Relaxed structures from a DFT study of N on O's site in amorphous Ga2O3

They can include metastable forms and reference structures, such as a clean host or a free molecule. Learned potentials proposed many of the starting structures, and made any amorphous part.

A periodic cell (Ga72NO107, charge +1), relaxed in r2SCAN:
180
Lattice="12.8654 0 0 0 12.8654 0 0 0 12.8654" pbc="T T T"
O 12.766 12.015 0.045
Ga 10.758 6.222 0.18
O 5.058 11.256 0.227
O 6.486 7.135 0.297
Ga 5.867 4.295 0.372
O 12.127 9.251 0.455
Ga 6.888 11.22 0.506
O 3.429 0.981 0.595
O 1.803 6.272 0.614
Ga 6.963 1.343 0.679
Ga 1.927 2.053 1.035
Ga 7.995 6.452 0.951
Ga 2.268 8.003 1.006
Ga 11.343 11.134 0.975
O 2.588 3.841 1.105
O 9.751 10.056 1.103
Ga 5.368 8.227 1.207
O 8.334 2.406 1.294
Ga 4.41 12.49 1.427
O 12.786 4.123 1.488
Ga 11.437 1.412 1.733
O 10.535 12.684 1.727
O 0.404 1.415 2.011
O 11.021 6.204 1.98
O 3.782 7.791 2.012
O 5.935 0.61 2.054
Ga 1.484 5.186 2.096
O 5.487 4.107 2.184
O 6.186 9.54 2.19
O 7.722 11.557 2.235
Ga 12.286 8.873 2.306
O 8.402 5.521 2.488
Ga 8.47 9.855 2.515
O 8.421 8.015 2.647
O 1.181 8.325 2.553
O 12.268 10.714 2.641
O 10.674 2.825 2.715
Ga 11.604 4.588 2.88
O 3.899 11.501 2.896
Ga 3.818 3.728 2.971
O 2.647 2.273 3.071
Ga 8.862 2.502 3.082
O 5.934 6.732 3.091
Ga 6.806 4.968 3.318
O 3.035 5.409 3.263
Ga 9.932 6.833 3.408
Ga 9.914 12.243 3.439
O 0.34 5.394 3.62
Ga 6.884 12.79 3.601
Ga 1.039 1.697 3.727
Ga 4.178 6.918 3.675
O 11.239 8.263 3.697
Ga 5.34 9.964 3.789
N 8.754 0.783 3.934
O 7.436 3.297 3.902
O 9.467 10.533 3.956
Ga 2.064 8.881 4.085
Ga 7.364 7.452 4.22
O 1.275 0.017 4.321
O 10.515 5.132 4.301
O 3.909 8.872 4.335
Ga 12.807 11.468 4.268
Ga 2.814 11.918 4.26
O 11.485 12.836 4.257
O 1.599 10.524 4.639
O 6.12 11.405 4.647
O 4.574 3.648 4.765
O 5.82 0.95 4.86
O 12.66 2.451 4.869
O 9.16 7.59 5.027
O 6.487 8.858 4.966
Ga 6.167 2.674 5.109
O 7.092 5.758 5.058
Ga 10.412 9.365 5.065
O 9.315 1.475 5.188
Ga 0.761 6.136 5.263
O 1.75 7.643 5.397
Ga 11.208 1.304 5.479
O 4.136 6.508 5.542
O 11.886 10.482 5.6
O 1.743 4.635 5.943
Ga 3.66 4.776 5.929
O 3.603 12.137 5.908
Ga 10.9 5.091 6.072
Ga 5.451 12.422 6.107
Ga 0.597 3.251 6.387
O 12.159 6.436 6.411
O 6.858 3.318 6.64
Ga 7.628 5.017 6.634
Ga 3.282 7.755 6.685
Ga 6.381 8.896 6.766
O 9.834 9.234 6.824
O 9.368 5.543 6.926
O 11.738 3.681 6.953
Ga 9.257 7.437 6.984
O 1.469 1.849 7.141
O 8.784 11.883 7.135
O 11.535 0.724 7.229
Ga 2.514 11.361 7.2
O 2.907 9.539 7.312
Ga 12.404 10.487 7.356
O 7.502 7.668 7.522
O 5.939 10.493 7.521
O 6.247 0.135 7.611
O 0.798 11.851 7.639
O 4.169 4.597 7.669
O 4.96 8.083 7.771
O 0.187 8.844 7.828
Ga 10.059 12.746 7.982
O 2.366 6.923 8.123
Ga 5.782 3.617 8.188
O 4.625 2.095 8.261
Ga 2.864 2.394 8.285
O 6.797 5.225 8.272
Ga 12.135 7.167 8.264
Ga 7.391 11.589 8.276
Ga 0.279 0.817 8.513
O 10.356 7.6 8.613
O 11.011 10.947 8.648
O 3.627 11.705 8.629
Ga 4.373 9.881 8.716
Ga 6.138 6.856 8.775
Ga 9.824 9.398 8.78
Ga 11.562 3.81 8.886
Ga 1.689 8.495 8.993
O 2.112 3.876 9.068
O 12.354 5.478 9.113
O 9.822 3.867 9.249
Ga 3.135 5.506 9.162
Ga 5.946 0.95 9.273
O 8.165 10.027 9.27
O 9.599 0.865 9.436
O 12.67 2.45 9.45
O 6.892 2.577 9.357
O 2.053 1.134 9.535
Ga 8.727 2.537 9.631
O 4.759 6.133 9.877
O 7.259 12.548 9.92
O 0.294 7.71 10.005
O 3.025 9.232 9.961
Ga 3.161 12.63 10.117
O 12.484 12.809 10.146
O 5.296 10.258 10.344
O 6.707 7.67 10.384
Ga 11.437 11.268 10.477
Ga 1.403 2.875 10.572
Ga 6.934 9.49 10.554
O 4.662 0.701 10.669
Ga 0.388 5.926 10.721
O 2.252 5.905 10.836
O 10.441 9.256 10.901
O 0.05 10.181 10.852
Ga 8.715 0.134 11.094
O 3.145 3.247 11.424
O 8.652 2.109 11.459
O 0.347 4.203 11.477
Ga 5.343 6.905 11.521
Ga 12.151 8.561 11.458
O 2.7 11.569 11.51
Ga 3.83 9.959 11.631
O 10.196 11.963 11.621
Ga 12.494 0.683 11.83
Ga 4.217 1.892 11.983
O 12.108 6.768 12.007
O 1.084 1.772 12.17
Ga 1.142 10.824 12.194
Ga 2.843 4.952 12.347
O 7.617 9.854 12.252
O 4.517 8.386 12.353
Ga 9.348 9.17 12.409
O 4.639 5.407 12.5
O 10.429 4.431 12.649
O 7.567 12.776 12.613
O 5.806 2.519 12.668
Ga 8.869 3.437 12.678
Ga 12.097 3.573 12.732
O 11.362 1.859 12.774
O 7.599 4.784 12.801
O 9.308 7.32 12.806
O 2.218 9.509 12.863

A periodic cell (Ga72NO107, charge +1), relaxed in HSE06:
180
Lattice="12.8654 0 0 0 12.8654 0 0 0 12.8654" pbc="T T T"
O 12.767 12.008 0.038
Ga 10.746 6.226 0.18
O 5.077 11.279 0.239
O 6.468 7.135 0.307
Ga 5.86 4.294 0.386
O 12.135 9.248 0.467
Ga 6.897 11.233 0.498
O 3.437 0.986 0.6
O 1.801 6.271 0.622
Ga 6.967 1.345 0.675
Ga 1.931 2.055 1.027
Ga 7.983 6.466 0.952
Ga 2.262 8 1.016
Ga 11.365 11.13 0.991
O 2.574 3.842 1.106
O 9.765 10.071 1.095
Ga 5.355 8.244 1.201
O 8.336 2.409 1.286
Ga 4.423 12.498 1.437
O 12.773 4.132 1.483
Ga 11.445 1.426 1.727
O 10.566 12.688 1.739
O 0.408 1.435 2.006
O 11.008 6.205 1.979
O 3.78 7.778 2.004
O 5.956 0.61 2.058
Ga 1.483 5.18 2.095
O 5.485 4.114 2.196
O 6.166 9.538 2.195
O 7.723 11.547 2.23
Ga 12.292 8.871 2.312
O 8.396 5.555 2.495
Ga 8.498 9.867 2.51
O 1.185 8.334 2.563
O 12.28 10.709 2.649
O 10.674 2.828 2.714
O 8.416 8.038 2.652
Ga 11.601 4.602 2.876
O 3.896 11.52 2.899
Ga 3.818 3.732 2.986
O 2.645 2.286 3.077
Ga 8.863 2.497 3.068
O 5.933 6.731 3.103
Ga 6.811 4.98 3.322
O 3.034 5.408 3.26
Ga 9.921 6.835 3.406
Ga 9.93 12.253 3.441
O 0.343 5.391 3.618
Ga 6.902 12.787 3.599
Ga 1.044 1.692 3.722
Ga 4.178 6.917 3.67
O 11.227 8.268 3.687
Ga 5.345 9.961 3.794
N 8.773 0.791 3.946
O 7.45 3.309 3.893
O 9.483 10.545 3.951
Ga 2.067 8.88 4.098
Ga 7.36 7.463 4.215
O 1.275 0.009 4.295
O 10.524 5.141 4.3
O 3.909 8.867 4.315
Ga 12.814 11.458 4.276
Ga 2.813 11.917 4.26
O 11.491 12.818 4.279
O 1.607 10.524 4.642
O 6.11 11.417 4.644
O 4.575 3.649 4.772
O 5.846 0.965 4.851
O 12.668 2.426 4.878
O 9.157 7.591 5.021
O 6.483 8.86 4.977
Ga 6.178 2.691 5.096
O 7.096 5.767 5.059
Ga 10.414 9.368 5.059
O 9.321 1.442 5.182
Ga 0.766 6.129 5.263
O 1.75 7.638 5.399
Ga 11.212 1.291 5.485
O 4.118 6.507 5.537
O 11.901 10.461 5.605
O 1.742 4.626 5.939
Ga 3.659 4.777 5.934
O 3.598 12.15 5.906
Ga 10.902 5.096 6.07
Ga 5.442 12.456 6.083
Ga 0.599 3.244 6.385
O 12.167 6.43 6.412
O 6.858 3.333 6.628
Ga 7.626 5.032 6.636
Ga 3.281 7.747 6.693
Ga 6.378 8.879 6.775
O 9.819 9.236 6.81
O 11.748 3.692 6.947
O 9.368 5.55 6.914
Ga 9.252 7.441 6.975
O 11.53 0.722 7.235
O 1.469 1.851 7.152
Ga 2.524 11.355 7.2
O 8.781 11.875 7.166
O 2.934 9.539 7.293
Ga 12.416 10.48 7.36
O 7.503 7.659 7.525
O 6.221 0.109 7.61
O 5.949 10.459 7.555
O 0.806 11.844 7.631
O 4.169 4.598 7.67
O 4.961 8.062 7.771
O 0.195 8.838 7.84
Ga 10.054 12.752 7.989
O 2.37 6.918 8.131
O 4.625 2.096 8.247
Ga 5.781 3.616 8.173
Ga 2.864 2.378 8.297
O 6.788 5.224 8.268
Ga 12.13 7.166 8.264
Ga 7.376 11.58 8.283
Ga 0.282 0.816 8.518
O 10.359 7.621 8.594
O 11.019 10.938 8.644
O 3.622 11.692 8.635
Ga 4.379 9.875 8.706
Ga 6.131 6.848 8.785
Ga 9.813 9.413 8.754
Ga 11.569 3.812 8.88
Ga 1.682 8.471 9.005
O 2.133 3.863 9.083
O 12.35 5.483 9.115
O 9.832 3.861 9.239
Ga 3.136 5.498 9.17
Ga 5.945 0.954 9.26
O 6.892 2.576 9.335
O 8.166 10.023 9.285
O 9.58 0.877 9.428
O 12.68 2.453 9.438
O 2.053 1.12 9.536
Ga 8.723 2.548 9.625
O 4.753 6.13 9.886
O 3.019 9.225 9.941
O 7.251 12.556 9.912
O 0.286 7.706 10.015
Ga 3.166 12.622 10.119
O 12.476 12.812 10.145
O 5.288 10.232 10.346
O 6.7 7.661 10.39
Ga 11.433 11.265 10.475
Ga 1.401 2.877 10.578
Ga 6.931 9.48 10.559
O 4.653 0.718 10.655
Ga 0.376 5.922 10.727
O 2.238 5.887 10.84
O 10.446 9.255 10.914
O 0.042 10.181 10.862
Ga 8.711 0.143 11.081
O 3.134 3.241 11.444
O 8.646 2.127 11.451
O 0.325 4.194 11.468
Ga 5.339 6.9 11.529
Ga 12.144 8.562 11.466
O 2.703 11.549 11.502
Ga 3.809 9.928 11.601
O 10.185 11.97 11.593
Ga 12.499 0.68 11.83
Ga 4.219 1.892 11.985
O 12.097 6.768 12.009
O 1.088 1.764 12.166
Ga 1.143 10.816 12.192
O 4.514 8.385 12.348
O 7.62 9.857 12.252
Ga 2.841 4.951 12.353
Ga 9.349 9.18 12.408
O 4.638 5.397 12.498
O 7.577 12.787 12.609
O 5.802 2.521 12.68
Ga 8.857 3.449 12.672
Ga 12.083 3.582 12.733
O 10.418 4.436 12.651
O 11.376 1.862 12.772
O 7.589 4.789 12.822
O 9.302 7.33 12.818
O 2.207 9.489 12.849

A periodic cell (Ga72NO107, net moment 1 μB), relaxed in r2SCAN:
180
Lattice="12.8654 0 0 0 12.8654 0 0 0 12.8654" pbc="T T T"
O 7.622 4.761 0.008
O 2.21 9.521 0.009
O 4.987 11.191 0.142
O 12.76 12.045 0.073
Ga 10.717 6.216 0.159
O 6.478 7.139 0.267
Ga 5.882 4.271 0.381
Ga 6.823 11.197 0.413
O 3.383 0.949 0.512
O 12.16 9.293 0.474
O 1.785 6.275 0.59
Ga 7 1.347 0.743
Ga 1.924 2.047 1.009
Ga 7.977 6.473 0.962
Ga 2.215 8.011 1.01
Ga 11.336 11.193 1.021
O 2.586 3.836 1.085
O 9.781 10.079 1.084
Ga 5.304 8.164 1.192
Ga 4.313 12.429 1.338
O 12.793 4.144 1.449
O 8.348 2.367 1.452
Ga 11.421 1.455 1.736
O 11.017 6.264 1.948
O 10.547 12.716 1.852
O 5.821 0.548 1.962
O 0.4 1.445 2.012
O 3.721 7.738 2.001
Ga 1.486 5.192 2.076
O 7.594 11.456 2.123
O 5.49 4.078 2.191
O 6.042 9.49 2.17
Ga 12.262 8.92 2.32
O 8.376 5.59 2.529
Ga 8.502 9.893 2.483
O 8.392 8.07 2.614
O 1.145 8.352 2.564
O 10.69 2.873 2.67
O 12.234 10.768 2.702
Ga 11.609 4.629 2.824
O 3.769 11.499 2.82
O 2.704 2.215 3.013
Ga 3.819 3.709 2.959
O 5.896 6.715 3.057
O 3.032 5.378 3.247
Ga 6.796 4.947 3.321
Ga 9.931 6.846 3.406
Ga 9.03 2.535 3.544
Ga 6.728 12.725 3.465
O 0.346 5.409 3.583
Ga 9.892 12.322 3.587
N 8.475 0.676 3.72
Ga 1.09 1.722 3.709
Ga 4.14 6.902 3.664
O 11.206 8.306 3.699
Ga 5.29 9.886 3.783
O 7.408 3.303 3.958
O 9.442 10.576 3.962
Ga 1.988 8.88 4.127
O 10.541 5.2 4.224
Ga 7.336 7.441 4.166
Ga 2.757 11.903 4.234
O 1.226 0.031 4.317
O 3.836 8.847 4.335
Ga 12.737 11.54 4.34
O 11.382 0.098 4.48
O 6.031 11.374 4.582
O 1.539 10.533 4.685
O 5.756 0.92 4.819
O 4.53 3.626 4.768
O 12.851 2.547 4.897
O 9.11 7.582 4.991
O 6.446 8.823 4.953
Ga 6.107 2.64 5.1
O 7.014 5.765 5.054
Ga 10.377 9.382 5.063
O 9.96 2.735 5.325
Ga 0.645 6.118 5.267
O 1.687 7.613 5.411
O 4.13 6.517 5.535
Ga 11.356 1.576 5.633
O 11.846 10.495 5.634
Ga 10.649 4.537 5.92
Ga 3.674 4.789 5.936
O 3.572 12.121 5.877
O 1.78 4.703 5.961
Ga 5.425 12.397 6.072
O 12.035 6.278 6.364
Ga 0.739 3.296 6.462
O 6.799 3.28 6.636
Ga 7.57 4.98 6.601
Ga 3.248 7.739 6.669
O 9.333 5.42 6.833
Ga 6.405 8.849 6.757
O 9.814 9.176 6.807
Ga 9.293 7.322 6.913
O 11.871 3.615 7.034
O 8.833 11.98 7.097
O 1.526 1.814 7.165
Ga 2.51 11.332 7.18
O 11.601 0.738 7.306
O 2.914 9.516 7.288
Ga 12.409 10.436 7.38
O 7.529 7.605 7.489
O 5.98 10.471 7.477
O 6.247 0.116 7.569
O 4.191 4.584 7.673
O 0.803 11.793 7.664
O 4.975 8.068 7.772
O 0.158 8.764 7.844
Ga 10.117 12.753 8.029
O 2.378 6.908 8.133
Ga 12.103 7.05 8.099
Ga 5.797 3.594 8.215
Ga 7.427 11.585 8.211
O 4.654 2.076 8.304
Ga 2.893 2.341 8.329
O 6.813 5.19 8.28
Ga 0.293 0.806 8.552
O 10.351 7.52 8.565
O 10.999 10.911 8.65
O 3.649 11.686 8.595
Ga 9.832 9.32 8.746
Ga 4.382 9.851 8.694
Ga 6.156 6.83 8.76
Ga 11.625 3.823 8.919
O 2.122 3.849 9.049
Ga 1.682 8.454 9.024
O 12.414 5.501 9.123
Ga 3.151 5.482 9.153
O 8.185 10.004 9.207
Ga 5.986 0.919 9.258
O 9.881 3.869 9.273
O 6.937 2.548 9.363
O 9.614 0.868 9.478
O 12.698 2.437 9.509
O 2.066 1.093 9.561
Ga 8.771 2.563 9.698
O 4.781 6.104 9.868
O 3.03 9.24 9.94
O 7.287 12.51 9.88
O 0.373 7.746 10.124
Ga 3.191 12.589 10.104
O 12.448 12.795 10.152
O 5.308 10.231 10.315
O 6.724 7.654 10.36
Ga 6.953 9.476 10.496
Ga 11.398 11.245 10.49
Ga 1.41 2.89 10.587
O 4.693 0.665 10.656
Ga 0.409 5.964 10.746
O 2.282 5.869 10.828
O 10.447 9.244 10.888
O 0.03 10.209 10.874
Ga 8.701 0.139 11.109
O 3.163 3.228 11.409
O 8.669 2.113 11.519
O 0.341 4.226 11.464
Ga 5.35 6.891 11.502
Ga 12.17 8.568 11.481
O 2.684 11.553 11.493
Ga 3.837 9.95 11.632
O 10.174 11.954 11.647
Ga 12.476 0.69 11.822
Ga 4.248 1.873 11.96
O 12.071 6.768 12.009
O 1.049 1.801 12.169
O 7.625 9.858 12.195
Ga 1.125 10.833 12.212
Ga 2.864 4.942 12.345
O 4.473 8.339 12.324
Ga 9.352 9.183 12.396
O 4.66 5.385 12.498
O 7.503 12.785 12.582
O 5.819 2.5 12.683
Ga 12.09 3.576 12.711
O 10.413 4.415 12.673
O 11.346 1.859 12.77
Ga 8.881 3.373 12.843
O 9.279 7.334 12.791

A periodic cell (Ga72NO107, net moment 1 μB), relaxed in HSE06:
180
Lattice="12.8654 0 0 0 12.8654 0 0 0 12.8654" pbc="T T T"
O 7.611 4.773 0.043
O 2.214 9.528 0.016
O 4.993 11.202 0.134
O 12.765 12.045 0.073
Ga 10.686 6.214 0.16
O 6.455 7.142 0.281
Ga 5.877 4.273 0.399
Ga 6.825 11.204 0.402
O 3.386 0.959 0.507
O 12.18 9.287 0.503
O 1.776 6.283 0.59
Ga 7 1.346 0.732
Ga 1.924 2.055 0.994
Ga 7.958 6.507 0.985
Ga 2.205 8.018 1.016
Ga 11.375 11.182 1.049
O 2.57 3.842 1.082
O 9.805 10.094 1.075
Ga 5.279 8.184 1.182
Ga 4.311 12.433 1.329
O 8.345 2.362 1.441
O 12.78 4.149 1.436
Ga 11.429 1.461 1.723
O 5.833 0.531 1.946
O 10.994 6.252 1.948
O 10.586 12.713 1.869
O 0.404 1.463 2.004
O 3.713 7.716 1.988
Ga 1.481 5.191 2.066
O 7.596 11.437 2.114
O 5.483 4.082 2.207
O 6.003 9.498 2.169
Ga 12.271 8.909 2.341
Ga 8.539 9.902 2.473
O 8.361 5.627 2.551
O 8.377 8.093 2.612
O 1.152 8.354 2.583
O 10.69 2.864 2.669
O 12.245 10.753 2.728
Ga 11.607 4.631 2.814
O 3.742 11.53 2.804
O 2.698 2.229 3.014
Ga 3.813 3.714 2.976
O 5.891 6.714 3.07
O 3.025 5.378 3.243
Ga 6.791 4.956 3.331
Ga 9.921 6.827 3.411
Ga 6.733 12.71 3.446
Ga 9.032 2.528 3.532
O 0.347 5.403 3.571
Ga 9.91 12.322 3.588
N 8.481 0.667 3.706
Ga 1.091 1.717 3.701
Ga 4.135 6.9 3.658
O 11.19 8.298 3.693
Ga 5.302 9.87 3.796
O 7.423 3.312 3.951
O 9.463 10.579 3.959
Ga 1.996 8.882 4.145
O 10.547 5.184 4.221
Ga 7.332 7.445 4.16
Ga 2.752 11.912 4.227
O 1.216 0.025 4.299
O 3.839 8.836 4.311
Ga 12.746 11.523 4.364
O 11.38 0.063 4.519
O 6.007 11.385 4.574
O 1.555 10.536 4.693
O 5.778 0.937 4.794
O 4.528 3.628 4.777
O 12.855 2.524 4.904
O 9.101 7.564 4.98
O 6.452 8.824 4.966
Ga 6.115 2.656 5.086
O 7.001 5.769 5.06
Ga 10.388 9.38 5.06
O 9.969 2.711 5.32
Ga 0.656 6.112 5.251
O 1.683 7.615 5.421
O 4.105 6.518 5.533
Ga 11.365 1.557 5.634
O 11.876 10.45 5.652
Ga 10.626 4.502 5.906
Ga 3.672 4.791 5.943
O 3.564 12.148 5.868
O 1.777 4.694 5.955
Ga 5.409 12.442 6.039
O 12.044 6.289 6.333
Ga 0.734 3.292 6.459
O 6.795 3.292 6.624
Ga 7.558 4.994 6.606
Ga 3.247 7.733 6.688
O 9.328 5.411 6.815
Ga 6.405 8.823 6.768
O 9.788 9.17 6.783
Ga 9.283 7.314 6.897
O 11.876 3.642 7.032
O 8.836 11.975 7.121
O 1.521 1.82 7.171
Ga 2.527 11.325 7.174
O 11.601 0.74 7.314
O 2.963 9.523 7.258
Ga 12.435 10.414 7.402
O 7.531 7.584 7.49
O 6 10.43 7.516
O 6.229 0.089 7.554
O 4.193 4.587 7.675
O 0.817 11.775 7.656
O 4.981 8.041 7.776
O 0.166 8.741 7.91
Ga 12.094 7.04 8.046
Ga 10.117 12.761 8.035
Ga 5.793 3.59 8.201
O 2.388 6.907 8.156
Ga 7.42 11.572 8.21
O 4.652 2.073 8.281
Ga 2.891 2.325 8.334
O 6.804 5.184 8.282
O 10.358 7.533 8.53
Ga 0.291 0.817 8.558
O 11.009 10.894 8.644
O 3.655 11.684 8.591
Ga 9.828 9.327 8.712
Ga 4.4 9.855 8.684
Ga 6.15 6.818 8.773
Ga 11.641 3.854 8.92
O 2.143 3.835 9.055
O 12.427 5.545 9.122
Ga 1.694 8.423 9.079
Ga 5.986 0.921 9.235
Ga 3.157 5.47 9.165
O 8.198 9.998 9.22
O 6.94 2.546 9.336
O 9.901 3.875 9.285
O 9.594 0.888 9.462
O 12.709 2.456 9.489
O 2.062 1.081 9.555
Ga 8.771 2.582 9.691
O 4.779 6.097 9.883
O 3.047 9.257 9.923
O 7.279 12.518 9.861
Ga 3.196 12.587 10.095
O 12.429 12.807 10.146
O 0.459 7.773 10.256
O 5.319 10.22 10.316
O 6.718 7.647 10.366
Ga 6.961 9.465 10.497
Ga 11.387 11.242 10.488
O 4.687 0.686 10.635
Ga 1.404 2.904 10.588
O 2.274 5.829 10.834
Ga 0.402 5.977 10.769
O 10.461 9.243 10.908
O 0.017 10.229 10.895
Ga 8.69 0.151 11.089
O 3.152 3.222 11.425
O 0.297 4.223 11.439
O 8.654 2.131 11.507
Ga 5.348 6.889 11.511
Ga 12.174 8.578 11.517
O 2.692 11.549 11.482
Ga 3.846 9.952 11.619
O 10.152 11.965 11.608
Ga 12.478 0.687 11.819
Ga 4.251 1.876 11.954
O 12.027 6.765 12.006
O 1.045 1.802 12.159
O 7.63 9.859 12.194
Ga 1.137 10.837 12.208
O 4.469 8.343 12.314
Ga 2.871 4.94 12.353
Ga 9.357 9.193 12.396
O 4.662 5.378 12.501
O 7.503 12.79 12.571
O 5.813 2.506 12.692
Ga 12.068 3.585 12.703
O 10.392 4.414 12.681
O 11.353 1.859 12.764
Ga 8.858 3.383 12.838
O 9.263 7.349 12.812

A periodic cell (Ga72NO107, charge -1), relaxed in r2SCAN:
180
Lattice="12.8654 0 0 0 12.8654 0 0 0 12.8654" pbc="T T T"
O 2.233 9.546 0.041
O 4.981 11.193 0.131
O 12.761 12.044 0.077
Ga 10.698 6.211 0.158
O 6.467 7.155 0.259
Ga 5.884 4.255 0.381
Ga 6.821 11.183 0.42
O 3.384 0.943 0.523
O 12.234 9.261 0.482
O 1.759 6.279 0.579
Ga 7.014 1.327 0.751
Ga 7.966 6.484 0.94
Ga 1.919 2.043 1.009
Ga 2.201 8.013 1.009
O 2.564 3.84 1.08
O 9.857 10.062 1.076
Ga 11.379 11.207 1.084
Ga 5.283 8.159 1.195
O 8.332 2.391 1.41
O 12.766 4.152 1.445
Ga 4.327 12.424 1.354
Ga 11.393 1.461 1.75
O 11.006 6.263 1.944
O 10.572 12.705 1.879
O 5.842 0.513 1.955
O 0.387 1.461 2.007
O 3.704 7.707 1.99
Ga 1.464 5.195 2.071
O 7.611 11.413 2.098
O 5.481 4.091 2.189
O 5.978 9.504 2.157
Ga 12.277 8.894 2.325
O 8.367 5.622 2.514
Ga 8.577 9.914 2.474
O 8.387 8.1 2.604
O 1.155 8.323 2.589
O 10.664 2.864 2.701
O 12.304 10.742 2.706
Ga 11.576 4.614 2.828
O 3.752 11.486 2.821
O 2.693 2.229 3.012
Ga 3.813 3.72 2.968
O 5.887 6.732 3.05
O 3.013 5.385 3.243
Ga 6.798 4.968 3.315
Ga 9.919 6.851 3.401
Ga 6.818 12.775 3.482
Ga 8.992 2.432 3.595
O 0.331 5.395 3.581
Ga 9.804 12.402 3.631
Ga 1.077 1.729 3.704
Ga 4.13 6.913 3.66
O 11.206 8.3 3.697
Ga 5.278 9.932 3.774
N 8.443 0.688 3.914
O 9.5 10.589 3.947
O 7.417 3.342 3.954
Ga 7.326 7.478 4.147
Ga 1.988 8.889 4.145
O 10.537 5.224 4.23
Ga 2.748 11.908 4.235
O 1.222 0.034 4.302
O 3.834 8.855 4.324
Ga 12.723 11.546 4.347
O 11.389 0.09 4.48
O 6.031 11.415 4.574
O 5.613 0.976 4.747
O 1.541 10.54 4.712
O 4.538 3.66 4.76
O 12.848 2.545 4.906
O 7.007 5.798 5.048
O 9.097 7.599 4.982
O 6.435 8.851 4.953
Ga 6.119 2.645 5.065
Ga 10.387 9.392 5.061
Ga 0.644 6.117 5.254
O 9.99 2.766 5.365
O 1.679 7.618 5.426
O 4.118 6.525 5.53
Ga 11.344 1.559 5.623
O 11.868 10.476 5.649
Ga 10.642 4.522 5.915
Ga 3.672 4.795 5.932
O 3.56 12.126 5.878
O 1.779 4.705 5.96
Ga 5.403 12.485 6.008
O 12.033 6.3 6.344
Ga 0.738 3.296 6.463
O 6.795 3.286 6.612
Ga 7.567 4.986 6.577
Ga 3.246 7.733 6.684
O 9.33 5.424 6.824
Ga 6.391 8.827 6.754
O 9.84 9.16 6.808
Ga 9.29 7.322 6.902
O 11.896 3.662 7.054
O 8.842 11.909 7.117
O 1.521 1.808 7.162
Ga 2.518 11.322 7.182
O 11.6 0.732 7.307
O 2.922 9.509 7.298
Ga 12.423 10.421 7.396
O 6.241 0.091 7.532
O 7.532 7.603 7.49
O 5.988 10.414 7.551
O 4.193 4.587 7.668
O 0.811 11.781 7.678
O 4.968 8.032 7.765
O 0.158 8.747 7.9
Ga 10.11 12.738 8.012
Ga 12.094 7.044 8.069
Ga 5.796 3.59 8.189
O 2.379 6.9 8.15
Ga 7.416 11.559 8.203
O 4.651 2.065 8.266
Ga 2.889 2.324 8.324
O 6.816 5.184 8.264
Ga 0.281 0.807 8.556
O 10.351 7.509 8.567
O 3.657 11.687 8.597
Ga 9.843 9.315 8.746
Ga 4.404 9.858 8.709
O 11.014 10.898 8.651
Ga 6.156 6.817 8.758
Ga 11.64 3.85 8.927
O 2.131 3.835 9.048
O 12.433 5.536 9.133
Ga 1.704 8.446 9.056
Ga 5.978 0.913 9.222
Ga 3.157 5.468 9.157
O 8.208 9.996 9.234
O 6.935 2.542 9.328
O 9.892 3.882 9.276
O 9.595 0.873 9.441
O 12.699 2.446 9.506
O 2.059 1.087 9.557
Ga 8.774 2.569 9.665
O 4.788 6.082 9.872
O 3.057 9.249 9.948
O 7.268 12.51 9.852
Ga 3.186 12.586 10.102
O 0.468 7.768 10.232
O 12.435 12.804 10.155
O 5.325 10.233 10.341
O 6.716 7.646 10.357
Ga 6.966 9.465 10.503
Ga 11.392 11.242 10.493
O 4.688 0.674 10.635
Ga 1.41 2.885 10.591
O 2.292 5.837 10.832
Ga 0.419 5.972 10.769
O 10.473 9.242 10.894
O 0.033 10.226 10.881
Ga 8.679 0.144 11.083
O 3.163 3.212 11.416
O 8.663 2.117 11.48
O 0.326 4.219 11.457
Ga 5.343 6.886 11.505
Ga 12.194 8.571 11.509
O 2.682 11.558 11.494
O 10.144 11.96 11.608
Ga 3.858 9.966 11.655
Ga 12.465 0.688 11.831
Ga 4.252 1.857 11.965
O 12.034 6.754 11.989
O 1.048 1.79 12.167
O 7.638 9.848 12.201
Ga 1.13 10.83 12.222
O 4.452 8.326 12.321
Ga 2.869 4.93 12.353
Ga 9.37 9.195 12.39
O 4.66 5.377 12.505
O 7.487 12.774 12.559
O 5.819 2.487 12.685
Ga 12.071 3.578 12.708
O 10.394 4.414 12.659
O 11.338 1.858 12.774
Ga 8.856 3.377 12.811
O 7.607 4.78 12.842
O 9.273 7.344 12.783
